Relaxed structures from a DFT study of gaseous GeF3Br; name: bromotrifluorogermane

They can include metastable forms and fragments. An ion may have rearranged or come apart. Learned potentials proposed many of the starting structures.

The neutral form of GeF3Br (1 Br, 3 F and 1 Ge atoms, singlet), relaxed in ωB97X-D3(BJ):
5
pbc="F F F"
Ge 0.057 0.004 0.039
F 1.35 -0.887 -0.623
F 0.581 1.619 0.19
F -0.212 -0.589 1.614
Br -1.776 -0.146 -1.22

The cation of GeF3Br (1 Br, 3 F and 1 Ge atoms, charge +1, doublet), relaxed in ωB97X-D3(BJ):
5
pbc="F F F"
Ge -0.029 0.05 0.281
F -0.895 1.478 0.359
F 1.607 0.149 0.628
F -0.832 -1.299 0.857
Br 0.148 -0.378 -2.125

The anion of GeF3Br (1 Br, 3 F and 1 Ge atoms, charge -1, doublet), relaxed in ωB97X-D3(BJ):
5
pbc="F F F"
Ge 0.133 0.279 -0.02
F 0.953 -1.238 -0.407
F 1.47 1.018 0.95
F -0.861 -0.249 1.343
Br -1.695 0.191 -1.866
